Relaxed structures from a DFT study of interstitial C at the coincidence interface of Al-terminated θ-CuAl2(001) with two sheets of graphene

They can include metastable forms and reference structures, such as a clean host or a free molecule. Learned potentials proposed many of the starting structures, and made any amorphous part.

A slab (Al60C81Cu30), relaxed in r2SCAN+rVV10 with the first 58 atoms held:
171
Lattice="5.9905 5.9905 0 -11.981 5.9905 0 0 0 29.23" pbc="T T F"
C -1.664 1.918 9.841
C -3.055 2.309 9.832
C 0.729 2.502 9.838
C -0.66 2.914 9.816
C -5.859 3.106 9.823
C -1.061 4.307 9.814
C -2.451 4.716 9.832
C -7.655 4.902 9.823
C 1.332 4.911 9.85
C -9.041 5.315 9.835
C -0.06 5.302 9.836
C -5.254 5.507 9.826
C 3.722 5.499 9.838
C 2.335 5.91 9.822
C -11.84 6.102 9.85
C -2.864 6.102 9.829
C -4.254 6.506 9.815
C -9.45 6.704 9.817
C -10.842 7.105 9.822
C 1.934 7.302 9.817
C -8.452 7.706 9.832
C 0.545 7.71 9.835
C -4.659 7.897 9.829
C -6.044 8.309 9.832
C -2.257 8.504 9.838
C -8.843 9.097 9.841
C -1.26 9.5 9.814
C -6.454 9.7 9.814
C -7.846 10.1 9.816
C -5.459 10.701 9.836
C 1.737 3.51 9.893
C -3.456 3.708 9.882
C -4.858 4.113 9.86
C -6.648 5.902 9.86
C 4.729 6.506 9.893
C -0.46 6.701 9.895
C -1.862 7.109 9.878
C -7.053 7.305 9.882
C -3.652 8.898 9.878
C -4.059 10.301 9.895
Cu -1.098 0.675 12.141
Cu 1.895 3.673 12.141
Cu -3.961 3.789 12.129
Cu -6.971 6.799 12.129
Cu -0.973 6.787 12.128
Cu -3.974 9.788 12.128
Al -3.086 1.701 13.387
Al -0.11 2.755 13.391
Al -7.935 4.728 13.38
Al -1.942 4.727 13.384
Al 3.975 4.66 13.391
Al -10.982 5.792 13.383
Al -4.933 5.828 13.38
Al 1.022 5.769 13.383
Al -9.06 7.675 13.387
Al -3.03 7.73 13.375
Al -6.034 8.819 13.384
Al -0.043 8.815 13.38
C 1.078 1.157 6.485
C -0.316 1.561 6.486
C 2.081 2.16 6.486
C -3.116 2.355 6.486
C -4.509 2.759 6.486
C -0.719 2.954 6.485
C -2.113 3.358 6.485
C 1.677 3.553 6.487
C 0.283 3.957 6.486
C -4.913 4.152 6.486
C 4.073 4.152 6.485
C -6.306 4.556 6.486
C 2.68 4.556 6.486
C -2.517 4.751 6.486
C -3.91 5.155 6.486
C 5.076 5.155 6.486
C -9.106 5.35 6.486
C -0.12 5.35 6.486
C -10.499 5.754 6.485
C -1.514 5.754 6.487
C -6.71 5.949 6.487
C 2.276 5.949 6.485
C -8.103 6.353 6.486
C 0.883 6.353 6.485
C -4.314 6.548 6.486
C 4.672 6.548 6.487
C -5.707 6.952 6.486
C 3.279 6.952 6.486
C -1.917 7.147 6.488
C -3.311 7.551 6.487
C -8.507 7.747 6.486
C 0.479 7.746 6.486
C -0.915 8.15 6.486
C -6.111 8.346 6.486
C -7.504 8.749 6.485
C -3.715 8.945 6.488
C -5.108 9.348 6.487
C -1.318 9.544 6.486
C -2.712 9.947 6.487
C -5.512 10.742 6.486
Cu -1.043 0.733 14.512
Cu 1.951 3.726 14.524
Cu -4.001 3.763 14.503
Cu -6.993 6.764 14.507
Cu -1.005 6.761 14.504
Cu -3.996 9.758 14.497
Al 1.011 1.688 15.716
Al -1.973 2.793 15.703
Al -6.054 4.715 15.7
Al -0.08 4.699 15.722
Al -9.039 5.816 15.709
Al -3.055 5.806 15.714
Al 2.908 5.781 15.715
Al -4.948 7.698 15.7
Al 1.033 7.697 15.709
Al -7.964 8.788 15.718
Al -1.951 8.798 15.716
Al -6.065 10.687 15.71
Cu -1.034 0.752 16.909
Cu -4.019 3.748 16.902
Cu 1.964 3.74 16.924
Cu -1.011 6.744 16.915
Cu -6.996 6.753 16.929
Cu -4 9.758 16.884
Al -3.072 1.7 18.074
Al -0.068 2.785 18.104
Al -7.958 4.722 18.093
Al -1.993 4.715 18.096
Al 3.987 4.712 18.107
Al -10.968 5.804 18.067
Al -4.97 5.783 18.086
Al 0.99 5.764 18.113
Al -9.02 7.718 18.119
Al -3.052 7.707 18.07
Al -6.05 8.79 18.059
Al -0.067 8.765 18.103
Cu -1.032 0.748 19.294
Cu -4.024 3.717 19.294
Cu 1.966 3.739 19.325
Cu -1.042 6.735 19.334
Cu -4.021 9.758 19.255
Cu -6.995 6.739 19.352
Al -9.059 5.822 20.444
Al -3.132 5.777 20.412
Al -4.981 7.718 20.403
Al -6.087 10.665 20.43
Al 1.01 1.697 20.472
Al -1.983 2.773 20.467
Al -6.061 4.674 20.473
Al -0.099 4.676 20.488
Al 2.916 5.761 20.499
Al 1.004 7.659 20.46
Al -7.95 8.759 20.529
Al -2.002 8.761 20.488
Cu -1.038 0.714 21.736
Cu -4.045 3.716 21.747
Cu -4.015 9.76 21.657
Cu 1.965 3.741 21.778
Cu -1.157 6.701 21.814
Cu -6.924 6.742 21.851
Al -3.424 7.471 22.557
Al -3.111 1.636 22.707
Al -0.079 2.761 22.749
Al -8.006 4.627 22.663
Al -1.951 4.563 22.696
Al 4.119 4.573 22.703
Al -10.991 5.734 22.737
Al 0.997 5.818 22.725
Al -9.161 7.593 22.7
Al -0.121 8.675 22.739
Al -5.914 8.856 22.993
Al -5.357 5.199 23.134
C -5.226 7.087 23.302

A slab (Al60C80Cu30), relaxed in r2SCAN+rVV10 with the first 58 atoms held:
170
Lattice="5.9905 5.9905 0 -11.981 5.9905 0 0 0 29.23" pbc="T T F"
C -1.664 1.918 9.841
C -3.055 2.309 9.832
C 0.729 2.502 9.838
C -0.66 2.914 9.816
C -5.859 3.106 9.823
C -1.061 4.307 9.814
C -2.451 4.716 9.832
C -7.655 4.902 9.823
C 1.332 4.911 9.85
C -9.041 5.315 9.835
C -0.06 5.302 9.836
C -5.254 5.507 9.826
C 3.722 5.499 9.838
C 2.335 5.91 9.822
C -11.84 6.102 9.85
C -2.864 6.102 9.829
C -4.254 6.506 9.815
C -9.45 6.704 9.817
C -10.842 7.105 9.822
C 1.934 7.302 9.817
C -8.452 7.706 9.832
C 0.545 7.71 9.835
C -4.659 7.897 9.829
C -6.044 8.309 9.832
C -2.257 8.504 9.838
C -8.843 9.097 9.841
C -1.26 9.5 9.814
C -6.454 9.7 9.814
C -7.846 10.1 9.816
C -5.459 10.701 9.836
C 1.737 3.51 9.893
C -3.456 3.708 9.882
C -4.858 4.113 9.86
C -6.648 5.902 9.86
C 4.729 6.506 9.893
C -0.46 6.701 9.895
C -1.862 7.109 9.878
C -7.053 7.305 9.882
C -3.652 8.898 9.878
C -4.059 10.301 9.895
Cu -1.098 0.675 12.141
Cu 1.895 3.673 12.141
Cu -3.961 3.789 12.129
Cu -6.971 6.799 12.129
Cu -0.973 6.787 12.128
Cu -3.974 9.788 12.128
Al -3.086 1.701 13.387
Al -0.11 2.755 13.391
Al -7.935 4.728 13.38
Al -1.942 4.727 13.384
Al 3.975 4.66 13.391
Al -10.982 5.792 13.383
Al -4.933 5.828 13.38
Al 1.022 5.769 13.383
Al -9.06 7.675 13.387
Al -3.03 7.73 13.375
Al -6.034 8.819 13.384
Al -0.043 8.815 13.38
C -0.213 1.475 6.485
C -3.013 2.27 6.485
C -4.406 2.673 6.485
C -0.617 2.869 6.484
C -2.01 3.272 6.484
C 1.779 3.468 6.487
C 0.386 3.871 6.486
C -4.81 4.067 6.486
C -6.203 4.47 6.485
C 2.782 4.47 6.485
C -2.414 4.666 6.485
C -3.807 5.069 6.485
C -9.003 5.265 6.485
C -0.017 5.265 6.485
C -10.397 5.668 6.484
C -1.411 5.668 6.486
C -6.607 5.864 6.486
C 2.379 5.864 6.484
C -8 6.267 6.485
C 0.985 6.267 6.484
C -4.211 6.463 6.485
C 4.775 6.463 6.487
C -5.604 6.866 6.485
C 3.381 6.866 6.485
C -10.8 7.062 6.485
C -1.815 7.062 6.487
C -3.208 7.465 6.487
C -8.404 7.661 6.485
C 0.582 7.661 6.485
C -9.798 8.064 6.485
C -0.812 8.065 6.486
C -6.008 8.26 6.485
C -7.401 8.664 6.484
C -3.612 8.859 6.487
C -5.005 9.263 6.486
C -1.216 9.458 6.485
C -2.609 9.862 6.485
C -7.805 10.057 6.484
C -5.409 10.656 6.485
C -6.802 11.06 6.485
Cu -1.041 0.732 14.518
Cu 1.951 3.73 14.519
Cu -3.998 3.766 14.506
Cu -6.995 6.763 14.504
Cu -1.005 6.763 14.51
Cu -3.997 9.755 14.51
Al 1.016 1.689 15.718
Al -1.968 2.795 15.708
Al -6.048 4.715 15.697
Al -0.078 4.703 15.717
Al -9.046 5.807 15.71
Al -3.055 5.809 15.711
Al 2.909 5.786 15.718
Al -4.951 7.705 15.71
Al 1.036 7.706 15.711
Al -7.963 8.791 15.706
Al -1.953 8.804 15.715
Al -6.062 10.686 15.715
Cu -1.028 0.75 16.915
Cu 1.969 3.743 16.916
Cu -4.007 3.759 16.908
Cu -7.002 6.753 16.906
Cu -1.011 6.753 16.911
Cu -4.007 9.749 16.911
Al -3.048 1.725 18.094
Al -0.058 2.782 18.102
Al -7.969 4.723 18.094
Al -1.979 4.723 18.097
Al 4.002 4.714 18.101
Al -10.972 5.783 18.093
Al -4.976 5.785 18.088
Al 1.012 5.781 18.094
Al -9.034 7.713 18.092
Al -3.042 7.718 18.09
Al -6.037 8.78 18.094
Al -0.048 8.781 18.096
Cu -1.018 0.754 19.311
Cu -4.01 3.755 19.305
Cu 1.975 3.752 19.312
Cu -7.006 6.751 19.304
Cu -1.016 6.751 19.308
Cu -4.01 9.745 19.308
Al 1.03 1.705 20.479
Al -1.961 2.805 20.473
Al -6.062 4.702 20.468
Al -0.074 4.703 20.476
Al -9.054 5.803 20.472
Al -3.064 5.802 20.474
Al 2.925 5.801 20.479
Al -4.958 7.695 20.472
Al 1.032 7.697 20.475
Al -7.952 8.796 20.472
Al -1.961 8.797 20.475
Al -6.061 10.69 20.475
Cu -1.014 0.757 21.759
Cu -4.013 3.753 21.75
Cu 1.979 3.755 21.757
Cu -7.007 6.749 21.75
Cu -1.018 6.75 21.757
Cu -4.011 9.743 21.753
Al -3.09 1.685 22.72
Al -0.098 2.834 22.721
Al -7.93 4.679 22.721
Al -1.939 4.676 22.719
Al 4.058 4.671 22.721
Al -10.914 5.827 22.717
Al -4.936 5.821 22.718
Al 1.063 5.832 22.718
Al -9.08 7.675 22.719
Al -3.1 7.667 22.715
Al -6.083 8.817 22.721
Al -0.098 8.826 22.718

A slab (Al60C81Cu30), relaxed in r2SCAN+rVV10 with the first 58 atoms held:
171
Lattice="5.9905 5.9905 0 -11.981 5.9905 0 0 0 29.23" pbc="T T F"
C -1.664 1.918 9.841
C -3.055 2.309 9.832
C 0.729 2.502 9.838
C -0.66 2.914 9.816
C -5.859 3.106 9.823
C -1.061 4.307 9.814
C -2.451 4.716 9.832
C -7.655 4.902 9.823
C 1.332 4.911 9.85
C -9.041 5.315 9.835
C -0.06 5.302 9.836
C -5.254 5.507 9.826
C 3.722 5.499 9.838
C 2.335 5.91 9.822
C -11.84 6.102 9.85
C -2.864 6.102 9.829
C -4.254 6.506 9.815
C -9.45 6.704 9.817
C -10.842 7.105 9.822
C 1.934 7.302 9.817
C -8.452 7.706 9.832
C 0.545 7.71 9.835
C -4.659 7.897 9.829
C -6.044 8.309 9.832
C -2.257 8.504 9.838
C -8.843 9.097 9.841
C -1.26 9.5 9.814
C -6.454 9.7 9.814
C -7.846 10.1 9.816
C -5.459 10.701 9.836
C 1.737 3.51 9.893
C -3.456 3.708 9.882
C -4.858 4.113 9.86
C -6.648 5.902 9.86
C 4.729 6.506 9.893
C -0.46 6.701 9.895
C -1.862 7.109 9.878
C -7.053 7.305 9.882
C -3.652 8.898 9.878
C -4.059 10.301 9.895
Cu -1.098 0.675 12.141
Cu 1.895 3.673 12.141
Cu -3.961 3.789 12.129
Cu -6.971 6.799 12.129
Cu -0.973 6.787 12.128
Cu -3.974 9.788 12.128
Al -3.086 1.701 13.387
Al -0.11 2.755 13.391
Al -7.935 4.728 13.38
Al -1.942 4.727 13.384
Al 3.975 4.66 13.391
Al -10.982 5.792 13.383
Al -4.933 5.828 13.38
Al 1.022 5.769 13.383
Al -9.06 7.675 13.387
Al -3.03 7.73 13.375
Al -6.034 8.819 13.384
Al -0.043 8.815 13.38
C -0.22 1.534 6.486
C -3.02 2.329 6.485
C -4.413 2.733 6.486
C -0.624 2.928 6.485
C -2.017 3.332 6.485
C 1.772 3.527 6.487
C 0.379 3.931 6.486
C -4.817 4.126 6.486
C -6.211 4.53 6.485
C 2.775 4.53 6.486
C -2.421 4.725 6.485
C -3.814 5.129 6.485
C -9.011 5.324 6.485
C -0.025 5.324 6.486
C -10.404 5.728 6.485
C -1.418 5.728 6.486
C -6.614 5.923 6.486
C 2.371 5.923 6.485
C -8.008 6.327 6.485
C 0.978 6.327 6.485
C -4.218 6.522 6.485
C 4.767 6.522 6.487
C -5.611 6.926 6.485
C 3.374 6.926 6.486
C -10.808 7.122 6.485
C -1.822 7.122 6.487
C -3.216 7.525 6.487
C -8.411 7.721 6.485
C 0.574 7.721 6.485
C -9.805 8.124 6.486
C -0.819 8.124 6.486
C -6.015 8.32 6.485
C -7.409 8.723 6.484
C -3.619 8.919 6.487
C -5.012 9.322 6.486
C -1.223 9.518 6.485
C -2.616 9.921 6.486
C -7.812 10.117 6.485
C -5.416 10.716 6.486
C -6.81 11.119 6.486
Cu -1.039 0.73 14.51
Cu 1.953 3.73 14.508
Cu -4.001 3.767 14.499
Cu -6.991 6.76 14.506
Cu -1.005 6.764 14.501
Cu -4 9.758 14.511
Al 1.019 1.687 15.716
Al -1.967 2.798 15.704
Al -6.054 4.712 15.699
Al -0.084 4.698 15.704
Al -9.043 5.805 15.712
Al -3.054 5.811 15.709
Al 2.908 5.792 15.719
Al -4.948 7.709 15.713
Al 1.035 7.707 15.714
Al -7.959 8.784 15.705
Al -1.965 8.806 15.714
Al -6.061 10.686 15.719
Cu -1.025 0.751 16.904
Cu 1.971 3.742 16.899
Cu -4.009 3.765 16.899
Cu -6.995 6.751 16.914
Cu -1.012 6.757 16.897
Cu -4.011 9.757 16.918
Al -3.028 1.745 18.105
Al -0.07 2.791 18.086
Al -7.979 4.732 18.112
Al -1.974 4.713 18.087
Al 4.016 4.715 18.082
Al -10.969 5.796 18.102
Al -4.965 5.79 18.101
Al 1.015 5.786 18.071
Al -9.031 7.707 18.088
Al -3.051 7.722 18.088
Al -6.034 8.774 18.112
Al -0.05 8.801 18.078
Cu -1.021 0.763 19.307
Cu -4.005 3.756 19.304
Cu 1.974 3.755 19.279
Cu -6.997 6.746 19.321
Cu -1.014 6.757 19.278
Cu -4.02 9.756 19.325
Al 2.909 5.801 20.42
Al 1.031 7.686 20.417
Al -7.93 8.809 20.436
Al -1.955 8.822 20.445
Al 0.972 1.751 20.488
Al -1.957 2.813 20.518
Al -6.03 4.703 20.477
Al -0.083 4.696 20.498
Al -3.016 5.745 20.49
Al -9.068 5.83 20.497
Al -4.933 7.684 20.502
Al -6.066 10.726 20.484
Cu 1.99 3.759 21.667
Cu -1.009 6.766 21.674
Cu -1.069 0.792 21.783
Cu -3.978 3.703 21.778
Cu -6.994 6.757 21.779
Cu -4.012 9.757 21.785
Al -7.865 4.633 22.698
Al 3.946 4.728 22.748
Al -4.9 5.798 22.732
Al -10.937 5.866 22.729
Al 2.644 7.425 22.653
Al -9.075 7.726 22.705
Al -3.05 7.668 22.704
Al -0.057 8.745 22.733
Al -6.152 8.901 22.691
Al 0.052 2.687 22.912
Al -2.071 4.815 22.906
Al 0.781 5.53 23.111
C -0.493 4.268 23.837

A slab (Al60C80Cu30), relaxed in r2SCAN+rVV10 with the first 58 atoms held:
170
Lattice="5.9905 5.9905 0 -11.981 5.9905 0 0 0 29.23" pbc="T T F"
C -1.664 1.918 9.841
C -3.055 2.309 9.832
C 0.729 2.502 9.838
C -0.66 2.914 9.816
C -5.859 3.106 9.823
C -1.061 4.307 9.814
C -2.451 4.716 9.832
C -7.655 4.902 9.823
C 1.332 4.911 9.85
C -9.041 5.315 9.835
C -0.06 5.302 9.836
C -5.254 5.507 9.826
C 3.722 5.499 9.838
C 2.335 5.91 9.822
C -11.84 6.102 9.85
C -2.864 6.102 9.829
C -4.254 6.506 9.815
C -9.45 6.704 9.817
C -10.842 7.105 9.822
C 1.934 7.302 9.817
C -8.452 7.706 9.832
C 0.545 7.71 9.835
C -4.659 7.897 9.829
C -6.044 8.309 9.832
C -2.257 8.504 9.838
C -8.843 9.097 9.841
C -1.26 9.5 9.814
C -6.454 9.7 9.814
C -7.846 10.1 9.816
C -5.459 10.701 9.836
C 1.737 3.51 9.893
C -3.456 3.708 9.882
C -4.858 4.113 9.86
C -6.648 5.902 9.86
C 4.729 6.506 9.893
C -0.46 6.701 9.895
C -1.862 7.109 9.878
C -7.053 7.305 9.882
C -3.652 8.898 9.878
C -4.059 10.301 9.895
Cu -1.098 0.675 12.141
Cu 1.895 3.673 12.141
Cu -3.961 3.789 12.129
Cu -6.971 6.799 12.129
Cu -0.973 6.787 12.128
Cu -3.974 9.788 12.128
Al -3.086 1.701 13.387
Al -0.11 2.755 13.391
Al -7.935 4.728 13.38
Al -1.942 4.727 13.384
Al 3.975 4.66 13.391
Al -10.982 5.792 13.383
Al -4.933 5.828 13.38
Al 1.022 5.769 13.383
Al -9.06 7.675 13.387
Al -3.03 7.73 13.375
Al -6.034 8.819 13.384
Al -0.043 8.815 13.38
C 0.999 1.177 6.479
C -0.394 1.581 6.48
C 2.002 2.18 6.48
C -3.194 2.376 6.48
C -4.587 2.779 6.48
C -0.798 2.975 6.479
C -2.191 3.378 6.479
C 1.598 3.574 6.481
C 0.205 3.977 6.48
C -4.991 4.173 6.48
C 3.995 4.173 6.479
C -6.385 4.576 6.48
C 2.601 4.576 6.48
C -2.595 4.772 6.48
C -3.988 5.175 6.479
C 4.997 5.175 6.48
C -9.184 5.371 6.479
C -0.199 5.371 6.48
C -10.578 5.774 6.479
C -1.592 5.774 6.48
C -6.788 5.97 6.48
C 2.197 5.97 6.479
C -8.182 6.373 6.479
C 0.804 6.373 6.479
C -4.392 6.569 6.479
C 4.594 6.569 6.481
C -5.785 6.973 6.48
C 3.2 6.972 6.48
C -1.996 7.168 6.481
C -3.389 7.571 6.481
C -8.585 7.767 6.479
C 0.4 7.767 6.48
C -0.993 8.171 6.48
C -6.189 8.366 6.48
C -7.582 8.77 6.479
C -3.793 8.965 6.481
C -5.186 9.369 6.48
C -1.397 9.564 6.479
C -2.79 9.968 6.48
C -5.59 10.762 6.48
Cu -1.041 0.731 14.518
Cu 1.951 3.73 14.519
Cu -3.998 3.766 14.507
Cu -6.995 6.762 14.504
Cu -1.005 6.763 14.509
Cu -3.997 9.755 14.51
Al 1.015 1.689 15.718
Al -1.968 2.794 15.709
Al -6.047 4.715 15.697
Al -0.078 4.702 15.716
Al -9.046 5.806 15.71
Al -3.055 5.808 15.711
Al 2.909 5.787 15.718
Al -4.951 7.705 15.71
Al 1.036 7.706 15.711
Al -7.963 8.79 15.706
Al -1.953 8.804 15.715
Al -6.062 10.686 15.716
Cu -1.028 0.75 16.916
Cu 1.969 3.743 16.915
Cu -4.007 3.758 16.91
Cu -7.002 6.752 16.905
Cu -1.011 6.753 16.91
Cu -4.007 9.749 16.911
Al -3.047 1.725 18.096
Al -0.059 2.781 18.102
Al -7.97 4.722 18.094
Al -1.98 4.722 18.097
Al 4.002 4.714 18.101
Al -10.974 5.782 18.095
Al -4.976 5.783 18.09
Al 1.012 5.782 18.092
Al -9.035 7.711 18.091
Al -3.043 7.717 18.089
Al -6.038 8.78 18.094
Al -0.047 8.781 18.096
Cu -1.02 0.754 19.315
Cu -4.01 3.753 19.309
Cu 1.975 3.75 19.308
Cu -7.005 6.749 19.303
Cu -1.017 6.751 19.305
Cu -4.011 9.745 19.308
Al 1.03 1.704 20.478
Al -1.962 2.802 20.481
Al -6.061 4.701 20.47
Al -0.076 4.701 20.468
Al -9.054 5.803 20.472
Al -3.066 5.801 20.474
Al 2.922 5.798 20.479
Al -4.958 7.695 20.472
Al 1.029 7.694 20.475
Al -7.951 8.796 20.468
Al -1.961 8.798 20.473
Al -6.061 10.691 20.479
Cu -7.006 6.747 21.749
Cu -1.017 0.758 21.766
Cu -4.01 3.75 21.757
Cu 1.981 3.752 21.75
Cu -1.021 6.752 21.751
Cu -4.013 9.745 21.753
Al -3.112 1.663 22.713
Al -0.092 2.837 22.721
Al -7.93 4.678 22.721
Al -1.933 4.678 22.718
Al 4.056 4.668 22.72
Al -10.909 5.835 22.716
Al -4.932 5.822 22.718
Al 1.04 5.809 22.725
Al -9.072 7.68 22.721
Al -3.099 7.671 22.715
Al -6.083 8.815 22.722
Al -0.099 8.824 22.719

A slab (Al60C81Cu30), relaxed in r2SCAN+rVV10 with the first 58 atoms held:
171
Lattice="5.9905 5.9905 0 -11.981 5.9905 0 0 0 29.23" pbc="T T F"
C -1.664 1.918 9.841
C -3.055 2.309 9.832
C 0.729 2.502 9.838
C -0.66 2.914 9.816
C -5.859 3.106 9.823
C -1.061 4.307 9.814
C -2.451 4.716 9.832
C -7.655 4.902 9.823
C 1.332 4.911 9.85
C -9.041 5.315 9.835
C -0.06 5.302 9.836
C -5.254 5.507 9.826
C 3.722 5.499 9.838
C 2.335 5.91 9.822
C -11.84 6.102 9.85
C -2.864 6.102 9.829
C -4.254 6.506 9.815
C -9.45 6.704 9.817
C -10.842 7.105 9.822
C 1.934 7.302 9.817
C -8.452 7.706 9.832
C 0.545 7.71 9.835
C -4.659 7.897 9.829
C -6.044 8.309 9.832
C -2.257 8.504 9.838
C -8.843 9.097 9.841
C -1.26 9.5 9.814
C -6.454 9.7 9.814
C -7.846 10.1 9.816
C -5.459 10.701 9.836
C 1.737 3.51 9.893
C -3.456 3.708 9.882
C -4.858 4.113 9.86
C -6.648 5.902 9.86
C 4.729 6.506 9.893
C -0.46 6.701 9.895
C -1.862 7.109 9.878
C -7.053 7.305 9.882
C -3.652 8.898 9.878
C -4.059 10.301 9.895
Cu -1.098 0.675 12.141
Cu 1.895 3.673 12.141
Cu -3.961 3.789 12.129
Cu -6.971 6.799 12.129
Cu -0.973 6.787 12.128
Cu -3.974 9.788 12.128
Al -3.086 1.701 13.387
Al -0.11 2.755 13.391
Al -7.935 4.728 13.38
Al -1.942 4.727 13.384
Al 3.975 4.66 13.391
Al -10.982 5.792 13.383
Al -4.933 5.828 13.38
Al 1.022 5.769 13.383
Al -9.06 7.675 13.387
Al -3.03 7.73 13.375
Al -6.034 8.819 13.384
Al -0.043 8.815 13.38
C -9.957 6.168 4.897
C -10.496 5.629 6.211
C -9.419 6.709 6.205
C 0.082 0.091 6.444
C -0.289 1.473 6.449
C 2.111 2.121 6.444
C 0.729 2.493 6.449
C -7.645 4.875 6.448
C -8.016 6.257 6.443
C -4.055 10.218 6.448
C -1.673 1.881 6.494
C -4.471 2.673 6.509
C -5.858 3.072 6.5
C -2.076 3.276 6.5
C -3.463 3.676 6.51
C 0.321 3.876 6.495
C -1.074 4.278 6.499
C -6.261 4.468 6.493
C 2.709 4.482 6.541
C 1.321 4.88 6.521
C -3.863 5.065 6.517
C -5.257 5.467 6.519
C 3.711 5.483 6.54
C -1.473 5.666 6.51
C -2.863 6.066 6.517
C 0.919 6.274 6.519
C -0.471 6.673 6.512
C -5.655 6.856 6.54
C 3.313 6.872 6.519
C -7.043 7.261 6.513
C 1.919 7.274 6.517
C -3.265 7.46 6.52
C -4.653 7.857 6.54
C -0.87 8.061 6.502
C -2.266 8.463 6.496
C -7.456 8.671 6.509
C -8.867 9.085 6.513
C -5.059 9.245 6.516
C -6.469 9.658 6.509
C -2.673 9.847 6.452
C -6.882 11.068 6.513
Cu -1.041 0.731 14.517
Cu 1.951 3.73 14.519
Cu -3.998 3.766 14.506
Cu -6.995 6.763 14.503
Cu -1.005 6.763 14.509
Cu -3.997 9.755 14.51
Al 1.016 1.69 15.718
Al -1.968 2.795 15.708
Al -6.048 4.715 15.696
Al -0.078 4.703 15.717
Al -9.046 5.807 15.709
Al -3.054 5.809 15.71
Al 2.909 5.786 15.718
Al -4.951 7.705 15.709
Al 1.036 7.705 15.71
Al -7.963 8.791 15.706
Al -1.953 8.804 15.715
Al -6.062 10.686 15.715
Cu -1.028 0.75 16.914
Cu 1.969 3.743 16.916
Cu -4.007 3.759 16.907
Cu -7.002 6.753 16.905
Cu -1.011 6.753 16.91
Cu -4.007 9.749 16.91
Al -3.048 1.724 18.093
Al -0.058 2.782 18.102
Al -7.97 4.723 18.094
Al -1.979 4.723 18.096
Al 4.001 4.714 18.101
Al -10.972 5.782 18.093
Al -4.976 5.785 18.087
Al 1.011 5.781 18.094
Al -9.035 7.713 18.092
Al -3.042 7.717 18.09
Al -6.038 8.78 18.093
Al -0.048 8.781 18.095
Cu -1.018 0.754 19.311
Cu -4.01 3.755 19.304
Cu 1.975 3.752 19.312
Cu -7.006 6.751 19.302
Cu -1.016 6.751 19.308
Cu -4.01 9.744 19.307
Al 1.03 1.705 20.478
Al -1.96 2.805 20.471
Al -6.063 4.702 20.466
Al -0.074 4.703 20.477
Al -9.055 5.803 20.472
Al -3.065 5.802 20.473
Al 2.925 5.801 20.479
Al -4.959 7.695 20.471
Al 1.032 7.697 20.474
Al -7.952 8.796 20.471
Al -1.961 8.796 20.476
Al -6.061 10.69 20.475
Cu -4.013 3.753 21.748
Cu -7.008 6.749 21.749
Cu -1.014 0.757 21.759
Cu 1.978 3.755 21.758
Cu -1.018 6.75 21.757
Cu -4.011 9.742 21.753
Al -3.089 1.686 22.72
Al -0.099 2.834 22.72
Al -7.929 4.68 22.72
Al -1.94 4.676 22.719
Al 4.058 4.67 22.72
Al -10.913 5.826 22.717
Al -4.94 5.817 22.718
Al 1.063 5.833 22.717
Al -9.08 7.675 22.719
Al -3.104 7.663 22.713
Al -6.082 8.816 22.721
Al -0.097 8.827 22.717
